Relaxed structures from a DFT study of an adlayer of CO on Pt(111)

They can include metastable forms and reference structures, such as a clean host or a free molecule. Learned potentials proposed many of the starting structures, and made any amorphous part.

A slab (C19O19Pt76), relaxed in rev-vdW-DF2 with the first 38 atoms held:
114
Lattice="12.1874 0 0 -6.0937 10.5546 0 0 0 25" pbc="T T F"
Pt 0 0 6
Pt 4.811 0.555 6
Pt 9.622 1.111 6
Pt 2.245 1.667 6
Pt 7.056 2.222 6
Pt -0.321 2.777 6
Pt 4.49 3.333 6
Pt 9.301 3.889 6
Pt 1.924 4.444 6
Pt 6.735 5 6
Pt -0.641 5.555 6
Pt 4.169 6.111 6
Pt -3.207 6.666 6
Pt 1.604 7.222 6
Pt 6.414 7.777 6
Pt -0.962 8.333 6
Pt 3.849 8.888 6
Pt -3.528 9.444 6
Pt 1.283 9.999 6
Pt 3.207 0.37 8.283
Pt 8.018 0.926 8.283
Pt 0.641 1.481 8.283
Pt 5.452 2.037 8.283
Pt 10.263 2.592 8.283
Pt 2.886 3.148 8.283
Pt 7.697 3.703 8.283
Pt 0.321 4.259 8.283
Pt 5.132 4.814 8.283
Pt -2.245 5.37 8.283
Pt 2.566 5.925 8.283
Pt 7.377 6.481 8.283
Pt 0 7.036 8.283
Pt 4.811 7.592 8.283
Pt -2.566 8.147 8.283
Pt 2.245 8.703 8.283
Pt -5.132 9.258 8.283
Pt -0.321 9.814 8.283
Pt 4.49 10.369 8.283
Pt 1.61 0.188 10.583
Pt 6.421 0.744 10.583
Pt 11.232 1.299 10.583
Pt 3.855 1.855 10.583
Pt 8.666 2.41 10.583
Pt 1.289 2.966 10.583
Pt 6.1 3.521 10.583
Pt -1.277 4.077 10.583
Pt 3.534 4.632 10.583
Pt 8.345 5.188 10.583
Pt 0.968 5.743 10.583
Pt 5.779 6.299 10.583
Pt -1.597 6.854 10.583
Pt 3.213 7.41 10.583
Pt -4.163 7.965 10.583
Pt 0.648 8.521 10.583
Pt 5.458 9.076 10.583
Pt -1.918 9.632 10.583
Pt 2.893 10.187 10.583
Pt 4.797 0.54 12.928
Pt 9.608 1.095 12.928
Pt 2.231 1.651 12.928
Pt 7.042 2.207 12.928
Pt -0.335 2.762 12.928
Pt 4.476 3.318 12.928
Pt 9.287 3.873 12.928
Pt 1.91 4.429 12.928
Pt 6.722 4.984 12.928
Pt -0.655 5.54 12.928
Pt 4.156 6.095 12.928
Pt -3.221 6.651 12.928
Pt 1.59 7.206 12.928
Pt 6.401 7.762 12.928
Pt -0.976 8.317 12.928
Pt 3.835 8.873 12.928
Pt -3.542 9.428 12.928
Pt 1.269 9.984 12.928
Pt 6.08 10.539 12.928
C 4.798 0.544 14.783
C 9.609 1.099 14.783
C 2.232 1.655 14.783
C 7.043 2.21 14.783
C -0.334 2.766 14.783
C 4.477 3.321 14.783
C 9.288 3.877 14.783
C 1.911 4.432 14.783
C 6.722 4.988 14.783
C -0.654 5.543 14.783
C 4.156 6.099 14.783
C -3.22 6.654 14.783
C 1.591 7.21 14.783
C 6.402 7.765 14.783
C -0.975 8.321 14.783
C 3.836 8.876 14.783
C -3.541 9.432 14.783
C 1.27 9.987 14.783
C 6.081 10.543 14.783
O 4.796 0.547 15.935
O 9.607 1.102 15.935
O 2.23 1.658 15.935
O 7.041 2.213 15.935
O -0.335 2.769 15.935
O 4.475 3.324 15.935
O 9.286 3.88 15.935
O 1.91 4.435 15.935
O 6.72 4.991 15.935
O -0.656 5.546 15.935
O 4.155 6.102 15.935
O -3.222 6.657 15.935
O 1.589 7.213 15.935
O 6.399 7.769 15.935
O -0.977 8.324 15.935
O 3.834 8.88 15.935
O -3.543 9.435 15.935
O 1.268 9.991 15.935
O 6.079 10.546 15.935

A slab (C19O19Pt76), relaxed in rev-vdW-DF2 with the first 38 atoms held:
114
Lattice="12.1874 0 0 -6.0937 10.5546 0 0 0 25" pbc="T T F"
Pt 0 0 6
Pt 4.811 0.555 6
Pt 9.622 1.111 6
Pt 2.245 1.667 6
Pt 7.056 2.222 6
Pt -0.321 2.777 6
Pt 4.49 3.333 6
Pt 9.301 3.889 6
Pt 1.924 4.444 6
Pt 6.735 5 6
Pt -0.641 5.555 6
Pt 4.169 6.111 6
Pt -3.207 6.666 6
Pt 1.604 7.222 6
Pt 6.414 7.777 6
Pt -0.962 8.333 6
Pt 3.849 8.888 6
Pt -3.528 9.444 6
Pt 1.283 9.999 6
Pt 3.207 0.37 8.283
Pt 8.018 0.926 8.283
Pt 0.641 1.481 8.283
Pt 5.452 2.037 8.283
Pt 10.263 2.592 8.283
Pt 2.886 3.148 8.283
Pt 7.697 3.703 8.283
Pt 0.321 4.259 8.283
Pt 5.132 4.814 8.283
Pt -2.245 5.37 8.283
Pt 2.566 5.925 8.283
Pt 7.377 6.481 8.283
Pt 0 7.036 8.283
Pt 4.811 7.592 8.283
Pt -2.566 8.147 8.283
Pt 2.245 8.703 8.283
Pt -5.132 9.258 8.283
Pt -0.321 9.814 8.283
Pt 4.49 10.369 8.283
Pt -1.277 4.074 10.539
Pt 1.61 0.198 10.585
Pt 6.419 0.743 10.58
Pt 11.232 1.299 10.579
Pt 3.854 1.868 10.583
Pt 8.662 2.406 10.584
Pt 1.324 2.99 10.583
Pt 6.095 3.526 10.586
Pt 3.527 4.634 10.614
Pt 8.339 5.187 10.585
Pt 1.004 5.726 10.588
Pt 5.773 6.296 10.586
Pt -1.599 6.85 10.58
Pt 3.211 7.397 10.588
Pt -4.168 7.967 10.586
Pt 0.646 8.508 10.588
Pt 5.456 9.074 10.585
Pt -1.919 9.635 10.582
Pt 2.89 10.179 10.583
Pt -0.307 2.773 12.842
Pt -0.647 5.542 12.849
Pt 0.012 0 12.926
Pt 4.796 0.587 12.921
Pt 9.634 1.093 12.927
Pt 2.215 1.769 12.925
Pt 7.052 2.23 12.918
Pt 4.37 3.376 12.935
Pt 9.322 3.875 12.918
Pt 6.684 4.991 12.92
Pt 4.036 6.026 12.938
Pt -3.224 6.647 12.924
Pt 1.574 7.105 12.933
Pt 6.383 7.762 12.92
Pt -0.961 8.318 12.923
Pt 3.82 8.844 12.927
Pt -3.525 9.453 12.913
Pt 1.275 9.982 12.915
Pt 1.369 4.381 14.377
C 4.811 0.561 14.776
C 9.635 1.105 14.781
C 2.256 1.702 14.783
C 7.046 2.23 14.771
C -0.08 2.921 14.764
C 4.415 3.342 14.781
C 9.343 3.882 14.774
C 6.708 4.984 14.775
C -0.389 5.452 14.771
C 4.092 6.064 14.784
C -3.21 6.644 14.778
C 1.613 7.172 14.792
C 6.387 7.754 14.773
C -0.964 8.315 14.778
C 3.843 8.867 14.782
C -3.527 9.436 14.766
C 1.279 9.99 14.767
C -6.087 10.55 14.781
O 4.821 0.548 15.927
O 9.598 1.087 15.931
O 2.28 1.571 15.93
O 7.054 2.228 15.923
O -0.41 2.62 15.851
O 4.494 3.32 15.933
O 9.327 3.881 15.924
O 6.727 4.981 15.926
O -0.773 5.666 15.86
O 4.171 6.102 15.936
O -3.244 6.659 15.928
O 1.613 7.305 15.94
O 6.398 7.752 15.925
O -0.968 8.343 15.928
O 3.854 8.882 15.933
O -3.531 9.413 15.917
O 1.278 10.009 15.919
O 6.098 10.52 15.931
C 1.979 4.442 16.198
O 2.049 4.446 17.338

A slab (C20O20Pt76), relaxed in rev-vdW-DF2 with the first 38 atoms held:
116
Lattice="12.1874 0 0 -6.0937 10.5546 0 0 0 25" pbc="T T F"
Pt 0 0 6
Pt 4.811 0.555 6
Pt 9.622 1.111 6
Pt 2.245 1.667 6
Pt 7.056 2.222 6
Pt -0.321 2.777 6
Pt 4.49 3.333 6
Pt 9.301 3.889 6
Pt 1.924 4.444 6
Pt 6.735 5 6
Pt -0.641 5.555 6
Pt 4.169 6.111 6
Pt -3.207 6.666 6
Pt 1.604 7.222 6
Pt 6.414 7.777 6
Pt -0.962 8.333 6
Pt 3.849 8.888 6
Pt -3.528 9.444 6
Pt 1.283 9.999 6
Pt 3.207 0.37 8.283
Pt 8.018 0.926 8.283
Pt 0.641 1.481 8.283
Pt 5.452 2.037 8.283
Pt 10.263 2.592 8.283
Pt 2.886 3.148 8.283
Pt 7.697 3.703 8.283
Pt 0.321 4.259 8.283
Pt 5.132 4.814 8.283
Pt -2.245 5.37 8.283
Pt 2.566 5.925 8.283
Pt 7.377 6.481 8.283
Pt 0 7.036 8.283
Pt 4.811 7.592 8.283
Pt -2.566 8.147 8.283
Pt 2.245 8.703 8.283
Pt -5.132 9.258 8.283
Pt -0.321 9.814 8.283
Pt 4.49 10.369 8.283
Pt 5.794 6.307 10.534
Pt 1.605 0.176 10.572
Pt 6.416 0.713 10.628
Pt 11.233 1.286 10.562
Pt 3.855 1.855 10.574
Pt 8.648 2.403 10.574
Pt 1.284 2.973 10.561
Pt 6.105 3.509 10.584
Pt -1.298 4.079 10.563
Pt 3.534 4.65 10.571
Pt 8.343 5.207 10.606
Pt 0.955 5.754 10.576
Pt -1.625 6.835 10.599
Pt 3.19 7.456 10.59
Pt -4.13 7.965 10.598
Pt 0.635 8.525 10.61
Pt 5.438 9.06 10.616
Pt -1.91 9.629 10.588
Pt 2.919 10.185 10.583
Pt 4.165 6.15 12.826
Pt 9.693 1.128 12.877
Pt 2.201 1.651 12.87
Pt 7.077 2.12 12.929
Pt -0.324 2.795 12.888
Pt 4.503 3.332 12.888
Pt 9.215 3.996 12.897
Pt 1.94 4.45 12.903
Pt 6.738 5.034 12.9
Pt -0.757 5.536 12.902
Pt 1.577 7.19 12.925
Pt 6.379 7.767 12.88
Pt -1.075 8.2 12.944
Pt -3.565 9.369 12.917
Pt 5.993 10.434 12.916
Pt 4.813 0.525 12.984
Pt 1.629 9.867 12.955
C -0.065 9.616 14.076
Pt -3.448 6.817 14.258
Pt 3.917 8.548 14.287
C 9.794 1.212 14.726
C 2.136 1.754 14.721
C -0.304 2.802 14.745
C 4.431 3.463 14.737
C 9.221 3.861 14.736
C 6.657 4.915 14.746
C 4.127 6.485 14.729
C 6.854 7.603 14.748
C 4.552 0.867 14.83
C 7.07 2.034 14.786
C 1.919 4.529 14.757
C -0.721 5.421 14.755
C 1.435 7.218 14.793
C -1.707 7.727 14.798
C -3.53 9.552 14.78
C 2.378 9.698 14.837
C 6.082 10.509 14.759
O -0.087 9.663 15.265
O 4.149 6.072 15.828
O 0.096 0.044 15.905
O 9.86 1.281 15.873
O 2.096 1.84 15.868
O 7.046 1.979 15.935
O -0.287 2.821 15.895
O 4.373 3.503 15.884
O 9.198 3.758 15.887
O 1.895 4.565 15.906
O 6.601 4.811 15.894
O -0.696 5.354 15.905
O 1.314 7.24 15.937
O 6.548 7.771 15.879
O -1.385 7.873 15.919
O -3.511 9.658 15.928
O 2.083 9.998 15.934
O 4.513 0.954 15.97
C -3.414 6.268 16.128
C 4.386 8.753 16.159
O -3.407 6.264 17.266
O 4.347 8.789 17.297

A slab (C20O20Pt76), relaxed in rev-vdW-DF2 with the first 38 atoms held:
116
Lattice="12.1874 0 0 -6.0937 10.5546 0 0 0 25" pbc="T T F"
Pt 0 0 6
Pt 4.811 0.555 6
Pt 9.622 1.111 6
Pt 2.245 1.667 6
Pt 7.056 2.222 6
Pt -0.321 2.777 6
Pt 4.49 3.333 6
Pt 9.301 3.889 6
Pt 1.924 4.444 6
Pt 6.735 5 6
Pt -0.641 5.555 6
Pt 4.169 6.111 6
Pt -3.207 6.666 6
Pt 1.604 7.222 6
Pt 6.414 7.777 6
Pt -0.962 8.333 6
Pt 3.849 8.888 6
Pt -3.528 9.444 6
Pt 1.283 9.999 6
Pt 3.207 0.37 8.283
Pt 8.018 0.926 8.283
Pt 0.641 1.481 8.283
Pt 5.452 2.037 8.283
Pt 10.263 2.592 8.283
Pt 2.886 3.148 8.283
Pt 7.697 3.703 8.283
Pt 0.321 4.259 8.283
Pt 5.132 4.814 8.283
Pt -2.245 5.37 8.283
Pt 2.566 5.925 8.283
Pt 7.377 6.481 8.283
Pt 0 7.036 8.283
Pt 4.811 7.592 8.283
Pt -2.566 8.147 8.283
Pt 2.245 8.703 8.283
Pt -5.132 9.258 8.283
Pt -0.321 9.814 8.283
Pt 4.49 10.369 8.283
Pt 11.278 1.314 10.546
Pt -1.633 6.832 10.543
Pt -4.156 7.957 10.533
Pt 0.682 8.543 10.524
Pt -1.942 9.683 10.494
Pt 1.621 0.206 10.634
Pt 6.435 0.781 10.561
Pt 3.845 1.923 10.607
Pt 1.307 2.983 10.632
Pt 6.104 3.524 10.611
Pt -1.299 4.06 10.573
Pt 1.008 5.743 10.568
Pt 5.771 6.24 10.583
Pt 3.222 7.385 10.605
Pt 5.446 9.094 10.569
Pt 2.886 10.192 10.577
Pt 8.627 2.418 10.681
Pt 3.545 4.629 10.678
Pt 8.304 5.144 10.669
Pt 6.447 7.622 12.745
Pt -0.946 8.472 12.717
Pt 4.929 0.726 12.804
Pt 9.748 1.092 12.842
Pt -0.657 5.668 12.798
Pt -0.346 2.855 12.905
Pt 1.514 7.455 12.917
Pt 3.803 8.784 12.902
Pt -3.46 9.368 12.905
Pt 5.117 3.389 13.014
Pt 9.059 3.664 13.046
Pt -3.176 6.629 12.989
Pt 1.348 10.364 13.031
Pt 2.326 1.678 13.102
Pt 1.927 4.569 13.075
Pt 4.342 6.035 13.108
Pt 6.142 10.406 13.059
Pt 6.961 5.07 14.093
C -1.487 7.061 14.172
C -0.361 9.821 14.156
C 10.686 0.42 14.419
C 3.898 1.16 14.406
C 0.33 5.123 14.394
C 6.402 8.722 14.358
C 1.188 0.707 14.493
C 2.168 3.149 14.487
C 2.99 5.608 14.492
C -0.48 2.723 14.793
C 9.569 4.135 14.775
C 8.188 6.452 14.836
C 1.286 7.649 14.778
C 3.771 8.493 14.755
C -3.171 9.257 14.774
C 7.976 0.339 14.886
C 4.795 3.478 14.86
C 5.473 6.086 14.892
Pt 7.427 2.304 14.962
O -1.381 7.125 15.347
O -0.462 9.771 15.338
O 6.418 8.736 15.527
O 10.688 0.343 15.586
O 3.932 1.133 15.575
O 0.311 5.155 15.559
O 2.863 5.706 15.65
O 1.222 0.66 15.659
O 2.124 3.15 15.654
O -2.309 4.489 15.827
O 2.153 10.273 15.848
O -0.518 2.67 15.935
C 7.226 4.127 15.911
O -3.879 6.846 15.928
O 1.128 7.766 15.902
O 3.767 8.325 15.885
O -3.018 9.218 15.903
O 4.634 3.638 15.991
O 5.302 6.408 16.001
C 6.606 1.673 16.575
O 7.243 4.472 17.023
O 6.217 1.371 17.6
